Relaxed structures from a DFT study of these cases:
- an O vacancy with added 2 H near the interface of nitrided SiO2 on the polar faces of 4H-SiC
- an O vacancy near the interface of nitrided SiO2 on the polar faces of 4H-SiC

They can include metastable forms and reference structures, such as a clean host or a free molecule. Learned potentials proposed many of the starting structures, and made any amorphous part.

A periodic cell (C83H5N13O61Si122, net moment 2 μB), relaxed in r2SCAN:
284
Lattice="11.0972 0 0 -0.4268 11.089 0 -0.4669 -0.38 26.8402" pbc="T T T"
C 7.988 0.693 0.535
C 2.029 2.049 0.705
C 6.342 6.504 0.746
C 3.287 7.279 0.688
C 0.21 7.938 0.679
C 10.132 2.929 0.789
N 5.006 1.367 0.915
C 1.217 5.047 0.856
N 8.376 8.775 0.878
N 5.407 9.556 0.856
N 2.45 10.239 0.932
N 10.545 10.96 0.889
N 7.096 3.597 0.962
N 4.194 4.274 0.963
N 9.252 5.813 0.997
Si 7.105 9.997 1.243
Si 9.731 1.125 1.3
Si 6.681 1.892 1.342
Si 5.029 7.842 1.27
Si 1.994 8.54 1.325
Si 10.047 9.278 1.288
Si 1.577 0.314 1.352
Si 3.759 2.578 1.354
Si 0.766 3.321 1.418
Si 8.778 4.125 1.422
Si 5.843 4.766 1.427
Si 2.946 5.504 1.418
Si 8.05 7.065 1.395
Si 4.139 10.747 1.352
Si -0.157 6.238 1.458
C 1.578 0.368 3.241
C 9.685 1.123 3.204
C 6.71 1.846 3.233
C 4.994 7.761 3.186
C 1.992 8.486 3.221
C 10.126 9.228 3.202
C 7.13 10.018 3.173
C 4.142 10.722 3.239
C 3.712 2.58 3.25
C 0.746 3.322 3.285
C 8.832 4.076 3.289
C 5.856 4.816 3.294
C 2.882 5.552 3.285
C -0.119 6.275 3.308
C 7.981 7.045 3.269
Si 6.699 8.287 3.847
Si 8.838 10.477 3.836
Si 6.277 0.128 3.865
Si 3.287 0.859 3.883
Si 0.3 1.594 3.878
Si 8.408 2.341 3.879
Si 5.425 3.077 3.89
Si 2.453 3.817 3.906
Si 10.548 4.549 3.914
Si 7.558 5.316 3.912
Si 4.582 6.051 3.895
Si 1.591 6.775 3.898
Si 9.691 7.527 3.896
Si 3.711 8.994 3.851
Si 0.722 9.729 3.866
C 8.836 10.471 5.744
C 6.275 0.124 5.765
C 3.289 0.861 5.778
C 0.3 1.597 5.772
C 8.412 2.339 5.772
C 5.428 3.079 5.78
C 2.446 3.822 5.791
C 10.549 4.556 5.794
C 7.558 5.31 5.793
C 4.576 6.051 5.782
C 1.588 6.779 5.786
C 9.69 7.525 5.783
C 6.694 8.272 5.755
C 3.711 8.991 5.757
C 0.728 9.728 5.765
Si 1.582 0.363 6.395
Si 9.69 1.101 6.387
Si 6.706 1.844 6.399
Si 3.723 2.587 6.407
Si 0.735 3.324 6.405
Si 8.835 4.069 6.399
Si 5.849 4.812 6.405
Si 2.872 5.55 6.408
Si -0.124 6.291 6.402
Si 7.977 7.039 6.4
Si 4.993 7.772 6.402
Si 2.009 8.501 6.406
Si 10.117 9.249 6.397
Si 7.128 9.988 6.391
Si 4.141 10.716 6.395
C 1.585 0.362 8.282
C 9.692 1.1 8.271
C 6.705 1.845 8.286
C 3.724 2.589 8.291
C 0.734 3.326 8.288
C 8.829 4.072 8.275
C 5.842 4.81 8.289
C 2.869 5.547 8.291
C -0.127 6.295 8.28
C 7.977 7.037 8.288
C 4.989 7.764 8.294
C 2.007 8.499 8.301
C 10.118 9.254 8.289
C 7.128 9.986 8.287
C 4.14 10.712 8.29
Si -0.119 -0.113 8.928
Si 7.991 0.62 8.926
Si 4.997 1.349 8.919
Si 2.021 2.08 8.91
Si 10.105 2.828 8.881
Si 7.119 3.577 8.907
Si 4.14 4.316 8.937
Si 1.158 5.071 8.905
Si 9.264 5.801 8.905
Si 6.27 6.534 8.924
Si 3.284 7.263 8.944
Si 0.293 8.017 8.929
Si 8.412 8.763 8.92
Si 5.421 9.482 8.927
Si 2.432 10.221 8.935
C 10.097 2.834 10.746
C -0.11 -0.101 10.834
C 7.999 0.626 10.832
C 4.996 1.342 10.808
C 2.024 2.077 10.791
C 7.112 3.578 10.789
C 4.141 4.317 10.844
C 1.153 5.082 10.784
C 9.264 5.805 10.792
C 6.272 6.531 10.82
C 0.28 8.022 10.829
C 8.416 8.772 10.813
C 5.418 9.467 10.826
C 2.43 10.21 10.838
C 3.274 7.248 10.855
Si 0.718 3.333 11.291
Si 6.7 1.857 11.427
Si 3.721 2.581 11.443
Si 8.825 4.066 11.37
Si 7.987 7.042 11.411
Si 7.123 9.987 11.438
Si 4.143 10.704 11.44
Si 1.599 0.367 11.486
Si 9.718 1.141 11.465
Si 5.858 4.809 11.46
Si 2.84 5.518 11.502
Si -0.133 6.295 11.452
Si 4.983 7.734 11.475
Si 1.984 8.48 11.471
Si 10.117 9.277 11.462
C 0.695 3.351 13.073
C 8.819 4.077 13.225
C 6.684 1.856 13.303
C 3.735 2.577 13.325
C 7.993 7.058 13.277
C 7.117 9.994 13.323
C 4.149 10.681 13.323
C 1.628 0.36 13.432
C 9.756 1.164 13.4
C 5.892 4.819 13.38
C -0.155 6.3 13.377
C 4.964 7.701 13.396
C 1.968 8.452 13.358
C 10.109 9.318 13.371
C 2.823 5.466 13.46
Si 10.537 4.503 13.803
Si 6.266 0.134 13.923
Si 8.403 2.381 13.912
Si 2.303 3.655 13.948
Si 7.641 5.336 13.893
Si 9.665 7.6 13.938
Si 6.692 8.246 13.931
Si 3.683 8.96 13.914
Si 3.361 0.859 13.979
Si 0.445 1.746 13.973
Si 5.443 3.105 13.974
Si 0.728 9.718 14.045
Si 8.799 10.549 13.954
Si 4.55 5.945 14.053
Si 1.548 6.706 14.081
H 10.585 4.22 15.241
C 1.427 2.665 15.36
H 6.71 8.215 15.409
O 8 5.435 15.506
O 3.487 8.904 15.54
O 3.687 0.945 15.6
O 8.554 10.687 15.582
N 6.278 0.302 15.664
N 5.429 3.07 15.74
O 4.571 5.65 15.693
N 9.531 7.77 15.661
N 0.749 9.437 15.803
N 1.592 6.784 15.868
Si 5.107 1.426 16.281
Si 2.131 8.426 16.296
H 1.509 2.584 16.438
Si 8.968 6.342 16.444
Si 7.209 10.789 16.529
Si 5.042 4.465 16.722
Si -0.613 8.801 16.688
O 10.3 5.496 16.899
H 6.982 9.458 17.088
Si 0.594 6.29 17.227
O 7.809 0.763 17.745
O 6.134 5.161 17.713
O 8.13 6.868 17.695
O 0.062 7.752 17.742
O 3.944 3.895 17.813
O 2.616 8.417 17.823
O 9.751 9.723 17.811
O 4.922 1.476 17.897
Si 6.849 6.363 18.523
O 1.193 5.695 18.632
Si 4.022 2.558 18.738
O 0.285 0.673 18.818
O 5.899 7.657 18.754
O 2.528 1.985 18.951
Si 10.01 10.495 19.209
Si 7.606 0.392 19.307
O 2.069 10.425 19.346
Si 2.465 8.859 19.359
O 6.019 10.339 19.456
Si 1.726 0.744 19.56
O 9.013 -0.204 19.798
Si 5.513 8.824 19.814
O 7.469 5.809 19.901
Si 0.697 6.392 20.047
O 3.922 8.791 20.042
O 7.426 1.777 20.112
O 10.156 6.236 20.126
O 1.429 7.857 20.114
O 4.642 2.778 20.206
O -0.378 9.82 20.542
Si 8.817 5.539 20.751
O 8.941 3.913 20.893
O 1.425 0.864 21.163
O 6.197 8.397 21.209
Si 7.923 2.727 21.34
O 1.206 5.65 21.396
Si 5.134 2.612 21.734
Si 0.208 10.675 21.817
O 6.546 3.396 21.898
O 7.596 10.402 22.149
O 5.458 1.075 22.157
O 8.561 6.18 22.203
O 8.638 1.827 22.485
Si 6.604 9.195 22.539
O 3.98 3.114 22.735
O 10.521 0.045 22.76
O 1.257 9.902 22.784
Si 8.963 0.319 22.986
Si 1.299 5.776 22.999
O 5.316 9.817 23.282
O 2.351 6.917 23.441
Si 5.279 0.247 23.538
Si 7.728 6.615 23.496
O 7.343 8.172 23.505
O 1.832 4.366 23.552
O 6.396 5.707 23.652
O -0.099 6.121 23.724
O 3.712 0.232 23.845
Si 3.187 3.652 24.029
Si 2.037 10.355 24.14
O 8.606 0.006 24.552
O 4.593 7.311 24.694
O 6.128 0.885 24.784
O 4.205 4.67 24.768
Si 5.299 5.853 24.82
O 8.635 6.503 24.808
Si 2.997 7.523 24.784
O 2.584 9.06 24.913
O 1.507 0.121 25.114
O 2.654 2.522 25.058
Si 10.13 6.037 25.088
O -0.051 2.144 25.197
O 8.274 2.362 25.338
Si 7.597 0.864 25.504
O 9.997 4.455 25.453
Si 1.427 1.642 25.67
Si 9.74 2.899 25.811
O 2.523 6.701 26.11
O -0.288 7.136 26.109
O 6.135 5.848 26.197
H 0.795 4.672 26.606

A periodic cell (C83H5N13O61Si122, charge +4), relaxed in r2SCAN:
284
Lattice="11.0972 0 0 -0.4268 11.089 0 -0.4669 -0.38 26.8402" pbc="T T T"
C 7.978 0.705 0.53
C 2.015 2.058 0.713
C 6.318 6.508 0.748
C 3.263 7.264 0.659
C 0.217 7.926 0.668
C 10.117 2.943 0.791
N 4.997 1.374 0.928
C 1.2 5.046 0.863
N 8.377 8.784 0.899
N 5.398 9.57 0.872
N 2.446 10.256 0.947
N 10.536 10.969 0.903
N 7.082 3.605 0.975
N 4.178 4.274 0.978
N 9.233 5.824 1.017
Si 7.101 10.018 1.238
Si 9.713 1.142 1.291
Si 6.673 1.897 1.341
Si 5.024 7.876 1.286
Si 1.991 8.584 1.341
Si 10.039 9.303 1.297
Si 1.568 0.334 1.352
Si 3.744 2.578 1.357
Si 0.75 3.32 1.421
Si 8.763 4.128 1.427
Si 5.824 4.762 1.435
Si 2.928 5.488 1.425
Si 8.046 7.08 1.41
Si 4.136 10.767 1.359
Si -0.171 6.228 1.466
C 9.68 1.124 3.209
C 6.705 1.846 3.243
C 4.98 7.761 3.194
C 1.993 8.481 3.223
C 10.126 9.223 3.213
C 7.123 10.02 3.183
C 1.574 0.369 3.253
C 3.706 2.581 3.263
C 0.737 3.323 3.295
C 8.822 4.078 3.302
C 5.846 4.817 3.306
C 2.872 5.551 3.297
C -0.129 6.275 3.32
C 7.965 7.046 3.287
C 4.138 10.726 3.255
Si 8.824 10.489 3.845
Si 6.269 0.138 3.882
Si 3.279 0.865 3.898
Si 0.289 1.6 3.886
Si 8.396 2.347 3.891
Si 5.416 3.079 3.902
Si 2.443 3.815 3.917
Si 10.536 4.547 3.926
Si 7.545 5.315 3.926
Si 4.571 6.049 3.909
Si 1.58 6.771 3.912
Si 9.681 7.526 3.912
Si 6.693 8.296 3.867
Si 3.706 9.011 3.877
Si 0.712 9.743 3.881
C 6.273 0.121 5.788
C 3.286 0.856 5.796
C 0.296 1.588 5.782
C 8.408 2.332 5.788
C 5.428 3.075 5.796
C 2.443 3.816 5.804
C 10.543 4.55 5.809
C 7.552 5.305 5.809
C 4.574 6.045 5.799
C 1.581 6.773 5.804
C 9.681 7.519 5.799
C 6.688 8.265 5.777
C 3.706 8.988 5.78
C 0.724 9.717 5.779
C 8.832 10.461 5.755
Si 1.581 0.353 6.407
Si 9.689 1.09 6.401
Si 6.706 1.839 6.424
Si 3.727 2.58 6.42
Si 0.735 3.314 6.417
Si 8.831 4.062 6.416
Si 5.85 4.801 6.429
Si 2.873 5.541 6.422
Si -0.131 6.279 6.421
Si 7.976 7.024 6.427
Si 4.992 7.76 6.426
Si 2.006 8.489 6.433
Si 10.114 9.235 6.42
Si 7.126 9.976 6.414
Si 4.141 10.71 6.423
C 1.58 0.345 8.292
C 9.686 1.083 8.286
C 6.702 1.841 8.321
C 3.729 2.583 8.303
C 0.73 3.314 8.302
C 8.822 4.065 8.294
C 5.845 4.8 8.323
C 2.872 5.542 8.304
C -0.141 6.286 8.3
C 7.978 7.022 8.323
C 4.988 7.757 8.32
C 2.001 8.49 8.331
C 10.116 9.239 8.316
C 7.125 9.973 8.313
C 4.136 10.707 8.323
Si 7.985 0.605 8.945
Si 4.994 1.344 8.949
Si 2.033 2.058 8.903
Si 10.091 2.815 8.883
Si 7.13 3.568 8.95
Si 1.161 5.071 8.904
Si -0.546 10.961 8.947
Si 4.143 4.306 8.956
Si 9.264 5.775 8.952
Si 6.271 6.524 8.953
Si 3.285 7.256 8.966
Si 0.289 7.996 8.964
Si 8.412 8.745 8.951
Si 5.418 9.471 8.956
Si 2.427 10.211 8.964
C 10.083 2.81 10.739
C 2.044 2.047 10.772
C 1.161 5.08 10.767
C -0.111 -0.121 10.859
C 7.988 0.606 10.854
C 4.988 1.343 10.856
C 7.136 3.567 10.86
C 4.146 4.308 10.87
C 9.266 5.764 10.866
C 6.275 6.524 10.853
C 3.277 7.247 10.874
C 0.277 7.988 10.873
C 8.416 8.749 10.85
C 5.412 9.461 10.863
C 2.418 10.203 10.879
Si 0.725 3.314 11.177
Si 6.699 1.842 11.447
Si 1.587 0.371 11.517
Si 9.709 1.122 11.455
Si 3.701 2.586 11.469
Si 8.861 4.025 11.477
Si 5.864 4.806 11.48
Si 2.837 5.52 11.499
Si -0.125 6.248 11.511
Si 7.989 7.018 11.459
Si 4.981 7.727 11.501
Si 1.979 8.468 11.501
Si 10.121 9.253 11.49
Si 7.123 9.967 11.461
Si 4.129 10.699 11.464
C 0.726 3.302 12.905
C 7.999 7.027 13.331
C 9.736 1.133 13.364
C 6.668 1.839 13.355
C 3.688 2.602 13.414
C 8.891 3.994 13.438
C 5.906 4.813 13.41
C 2.818 5.48 13.439
C 4.967 7.697 13.43
C 1.964 8.456 13.386
C 10.121 9.279 13.401
C 7.12 9.975 13.367
C 4.124 10.684 13.374
C 1.598 0.393 13.518
C -0.133 6.22 13.466
Si 6.245 0.103 13.885
Si 0.371 1.813 13.931
Si 5.417 3.113 13.917
Si 2.196 3.729 13.918
Si -0.374 4.357 13.948
Si 3.669 8.945 13.943
Si 3.329 0.871 14.015
Si 8.404 2.271 14.009
Si 7.668 5.309 13.963
Si 4.536 5.946 14.048
Si 9.683 7.554 13.985
Si 6.697 8.223 13.993
Si 8.832 10.514 13.954
Si 1.559 6.708 14.108
Si 0.724 9.713 14.097
C 0.739 3.274 15.235
H 6.69 8.25 15.479
O 7.926 5.413 15.592
O 3.497 8.952 15.572
O 8.593 10.768 15.599
N 6.318 0.358 15.745
O 3.663 1.033 15.655
O 4.527 5.646 15.699
N 9.496 7.762 15.688
N 5.574 3.106 15.828
N 0.747 9.404 15.836
N 1.644 6.77 15.878
H 6.595 3.142 15.977
Si 8.099 0.943 16.081
H 5.793 10.547 16.236
H 0.739 3.25 16.325
Si 2.142 8.411 16.319
Si 5.025 1.453 16.384
Si 8.99 6.306 16.463
O 10.362 5.428 16.709
Si -0.615 8.758 16.723
Si 4.976 4.611 16.842
Si 0.62 6.236 17.208
O 7.943 1.132 17.657
O 0.039 7.669 17.737
O 3.873 3.898 17.782
O 6.096 5.224 17.801
O 8.23 6.766 17.777
O 2.629 8.367 17.83
O 9.76 9.687 17.822
O 4.917 1.538 17.969
O 1.172 5.652 18.631
Si 6.88 6.441 18.582
O 5.949 7.763 18.614
O 0.246 0.686 18.798
Si 3.952 2.608 18.803
O 2.487 1.989 18.915
O 6.032 10.444 19.073
Si 7.616 0.513 19.159
Si 9.988 10.501 19.201
Si 2.474 8.873 19.349
O 2.017 10.42 19.261
Si 1.691 0.739 19.531
Si 5.549 8.967 19.642
O 8.958 -0.166 19.67
O 7.422 5.949 20.004
Si 0.693 6.396 20.046
O 3.97 8.907 19.952
O 7.366 1.808 20.073
O 10.149 6.265 20.12
O 1.456 7.855 20.102
O 4.576 2.874 20.237
O -0.435 9.856 20.559
O 8.898 3.934 20.764
Si 8.816 5.565 20.76
O 6.293 8.616 21.012
O 1.451 0.858 21.134
Si 7.899 2.767 21.293
O 1.198 5.662 21.401
Si 5.119 2.665 21.759
Si 0.2 10.708 21.82
O 6.534 3.444 21.867
O 5.434 1.117 22.135
O 7.655 10.491 22.112
O 8.622 6.079 22.268
Si 6.653 9.277 22.427
O 8.635 1.905 22.452
O 10.551 0.16 22.763
O 3.988 3.161 22.777
O 1.233 9.913 22.787
Si 8.988 0.409 22.973
Si 1.308 5.794 23.001
O 5.352 9.844 23.196
O 7.358 8.182 23.334
O 2.382 6.924 23.435
Si 5.279 0.255 23.502
Si 7.747 6.64 23.482
O 1.825 4.39 23.582
O 6.409 5.745 23.683
O -0.073 6.171 23.747
O 3.717 0.212 23.835
Si 3.185 3.687 24.064
Si 2.019 10.37 24.136
O 8.625 0.067 24.536
O 6.121 0.885 24.762
O 4.197 4.714 24.811
Si 5.303 5.885 24.833
O 8.646 6.622 24.818
O 4.592 7.346 24.761
Si 2.996 7.554 24.773
O 2.537 9.07 24.937
O 1.502 0.149 25.116
O 2.66 2.55 25.091
Si 10.119 6.075 25.073
O -0.055 2.197 25.208
O 8.249 2.403 25.348
Si 7.587 0.893 25.477
O 9.957 4.505 25.466
Si 1.419 1.669 25.665
Si 9.721 2.935 25.805
O 2.514 6.712 26.125
O -0.271 7.177 26.127
O 6.14 5.881 26.224
H 0.776 4.667 26.611

A periodic cell (C83H5N13O61Si122, charge +4), relaxed in r2SCAN:
284
Lattice="11.0972 0 0 -0.4268 11.089 0 -0.4669 -0.38 26.8402" pbc="T T T"
C 7.986 0.711 0.553
C 2.032 2.069 0.721
C 6.35 6.521 0.749
C 3.296 7.289 0.692
C 0.218 7.956 0.681
C 10.136 2.944 0.795
N 5.008 1.385 0.922
C 1.221 5.065 0.864
N 8.379 8.794 0.88
N 5.409 9.572 0.861
N 2.453 10.258 0.941
N 10.547 10.98 0.893
N 7.1 3.613 0.965
N 4.198 4.291 0.969
N 9.258 5.831 0.999
Si 7.106 10.012 1.244
Si 9.735 1.142 1.303
Si 6.681 1.912 1.348
Si 5.035 7.858 1.27
Si 2 8.557 1.318
Si 10.051 9.296 1.279
Si 1.58 0.331 1.354
Si 3.763 2.597 1.356
Si 0.769 3.341 1.423
Si 8.782 4.143 1.418
Si 5.847 4.783 1.423
Si 2.95 5.52 1.421
Si 8.056 7.084 1.391
Si 4.143 10.765 1.351
Si -0.152 6.257 1.458
C 1.58 0.386 3.249
C 9.686 1.141 3.212
C 6.711 1.865 3.243
C 4.998 7.78 3.193
C 1.997 8.503 3.223
C 10.129 9.246 3.203
C 7.132 10.036 3.181
C 4.145 10.741 3.246
C 3.716 2.599 3.259
C 0.748 3.341 3.293
C 8.835 4.096 3.293
C 5.859 4.835 3.297
C 2.885 5.569 3.293
C -0.116 6.295 3.314
C 7.984 7.064 3.273
Si 6.702 8.305 3.84
Si 3.713 9.013 3.845
Si 8.84 10.493 3.827
Si 6.278 0.147 3.861
Si 3.29 0.877 3.875
Si 0.302 1.612 3.87
Si 8.409 2.361 3.872
Si 5.428 3.098 3.883
Si 2.456 3.836 3.899
Si 10.549 4.569 3.906
Si 7.56 5.336 3.902
Si 4.586 6.071 3.887
Si 1.594 6.794 3.89
Si 9.693 7.547 3.886
Si 0.725 9.745 3.855
C 8.836 10.488 5.749
C 6.276 0.145 5.776
C 3.29 0.881 5.783
C 0.3 1.616 5.775
C 8.412 2.359 5.779
C 5.432 3.102 5.785
C 2.448 3.842 5.795
C 10.549 4.577 5.798
C 7.558 5.333 5.796
C 4.58 6.072 5.787
C 1.588 6.799 5.792
C 9.689 7.546 5.786
C 6.695 8.291 5.763
C 3.711 9.012 5.767
C 0.728 9.745 5.767
Si 1.581 0.378 6.372
Si 9.69 1.118 6.364
Si 6.705 1.868 6.384
Si 3.727 2.608 6.385
Si 0.736 3.344 6.383
Si 8.833 4.093 6.378
Si 5.851 4.834 6.391
Si 2.875 5.572 6.389
Si -0.127 6.313 6.383
Si 7.979 7.059 6.387
Si 4.994 7.793 6.389
Si 2.008 8.521 6.393
Si 10.118 9.266 6.382
Si 7.128 10.006 6.376
Si 4.14 10.737 6.383
C 1.582 0.377 8.276
C 9.688 1.115 8.269
C 6.702 1.872 8.303
C 3.73 2.614 8.287
C 0.735 3.347 8.29
C 8.826 4.099 8.275
C 5.844 4.833 8.303
C 2.874 5.573 8.288
C -0.134 6.319 8.28
C 7.978 7.056 8.303
C 4.99 7.788 8.302
C 2.004 8.521 8.313
C 10.117 9.27 8.3
C 7.124 10.003 8.296
C 4.136 10.737 8.307
Si 10.096 2.85 8.832
Si -0.118 -0.096 8.896
Si 7.984 0.636 8.888
Si 4.99 1.376 8.901
Si 2.032 2.091 8.864
Si 7.125 3.606 8.891
Si 4.139 4.34 8.916
Si 1.161 5.107 8.865
Si 9.266 5.822 8.892
Si 6.269 6.559 8.911
Si 3.285 7.29 8.926
Si 0.292 8.032 8.92
Si 8.41 8.781 8.907
Si 5.415 9.503 8.915
Si 2.425 10.243 8.923
C 10.084 2.849 10.712
C 1.158 5.118 10.747
C -0.112 -0.088 10.841
C 7.983 0.642 10.827
C 4.979 1.376 10.838
C 2.041 2.084 10.751
C 7.129 3.61 10.823
C 9.267 5.825 10.825
C 6.27 6.558 10.832
C 8.411 8.79 10.828
C 5.407 9.495 10.845
C 4.139 4.344 10.853
C 3.275 7.283 10.855
C 0.277 8.029 10.854
C 2.413 10.239 10.86
Si 0.734 3.352 11.138
Si 9.71 1.151 11.36
Si 6.687 1.881 11.353
Si 3.696 2.624 11.432
Si 8.86 4.095 11.353
Si 5.851 4.844 11.44
Si 7.978 7.062 11.411
Si 10.116 9.283 11.442
Si 7.112 9.998 11.412
Si 4.123 10.728 11.429
Si 1.59 0.409 11.471
Si 2.834 5.56 11.463
Si -0.122 6.291 11.461
Si 4.977 7.759 11.465
Si 1.983 8.503 11.463
C 0.725 3.341 12.875
C 6.667 1.885 13.338
C 7.985 7.071 13.301
C 7.105 10.015 13.338
C 4.118 10.723 13.35
C 9.726 1.174 13.396
C 3.682 2.636 13.396
C 8.897 4.084 13.36
C 5.893 4.847 13.398
C 2.805 5.523 13.427
C -0.143 6.265 13.444
C 4.96 7.727 13.42
C 1.965 8.493 13.368
C 10.112 9.32 13.382
C 1.583 0.434 13.494
Si 8.404 2.382 13.571
Si 6.234 0.136 13.871
Si 0.383 1.867 13.913
Si 5.399 3.155 13.907
Si 2.198 3.772 13.889
Si -0.365 4.407 13.901
Si 7.641 5.361 13.918
Si 9.667 7.584 13.932
Si 3.674 8.982 13.923
Si 8.801 10.533 13.889
Si 3.317 0.904 13.982
Si 4.52 5.974 14.039
Si 6.682 8.261 13.956
Si 0.733 9.753 14.036
Si 1.546 6.749 14.086
C 0.73 3.329 15.211
O 7.928 5.434 15.549
H 6.71 8.315 15.451
O 3.613 1.04 15.63
O 3.517 8.948 15.562
O 8.559 10.716 15.604
N 6.242 0.358 15.681
O 4.477 5.624 15.694
N 9.482 7.794 15.659
N 5.536 3.09 15.82
N 0.775 9.447 15.796
N 1.584 6.818 15.886
H 6.55 3.124 15.981
H 0.726 3.318 16.302
Si 2.172 8.432 16.302
Si 7.695 0.084 16.395
Si 4.995 1.398 16.354
Si 8.935 6.347 16.453
Si -0.536 8.712 16.602
O 10.3 5.478 16.749
Si 4.928 4.574 16.826
Si 0.574 6.268 17.224
H 10.284 10.806 17.326
O 8.106 6.868 17.712
O 10.043 9.947 17.724
O 7.865 0.658 17.825
O 3.849 3.847 17.797
O 6.068 5.191 17.764
O -0.056 7.714 17.761
O 2.578 8.408 17.839
O 4.873 1.472 17.944
O 1.154 5.671 18.618
Si 6.833 6.386 18.588
Si 3.945 2.548 18.809
O 5.854 7.663 18.771
O 2.459 1.953 18.999
O 0.124 0.731 19.093
O 1.898 10.398 19.288
Si 7.577 0.222 19.421
Si 2.382 8.847 19.378
O 5.886 10.319 19.376
Si 10.016 10.444 19.456
Si 1.677 0.739 19.69
O 8.46 10.407 19.67
O 7.458 5.798 19.928
Si 5.422 8.805 19.852
O 10.131 6.188 20.096
Si 0.666 6.343 20.074
O 1.341 7.839 20.085
O 3.832 8.805 20.066
O 7.596 1.626 20.155
O 4.631 2.77 20.219
O -0.383 9.765 20.72
O 8.946 3.862 20.839
Si 8.816 5.491 20.777
O 6.17 8.458 21.211
O 1.492 0.792 21.291
Si 7.969 2.683 21.376
O 1.207 5.64 21.41
Si 5.135 2.593 21.769
O 6.567 3.351 21.833
Si 0.25 10.64 22.002
O 7.625 10.434 22.13
O 5.462 1.052 22.157
O 8.59 6.108 22.226
O 8.681 1.83 22.54
Si 6.636 9.215 22.561
O 3.99 3.113 22.744
O 10.53 0.053 22.848
O 1.28 9.827 22.909
Si 1.312 5.787 23.03
Si 8.963 0.317 23.062
O 5.372 9.832 23.33
O 2.35 6.947 23.447
O 7.416 8.161 23.439
Si 7.758 6.594 23.514
Si 5.293 0.252 23.575
O 1.861 4.378 23.559
O 6.423 5.695 23.651
O -0.095 6.125 23.727
O 3.724 0.215 23.854
Si 3.204 3.653 24.056
Si 2.084 10.332 24.248
O 8.558 -0.034 24.588
O 4.62 7.296 24.657
O 6.125 0.931 24.797
O 4.242 4.653 24.777
Si 5.326 5.845 24.824
O 8.653 6.517 24.827
Si 3.029 7.507 24.801
O 2.656 9.05 25.004
O 2.666 2.513 25.062
Si 10.148 6.042 25.106
O 1.53 0.118 25.165
O -0.041 2.139 25.198
O 8.296 2.351 25.332
Si 7.585 0.879 25.543
O 10.01 4.457 25.452
Si 1.434 1.653 25.694
Si 9.754 2.904 25.818
O 2.564 6.666 26.114
O -0.262 7.145 26.113
O 6.155 5.867 26.201
H 0.803 4.687 26.614
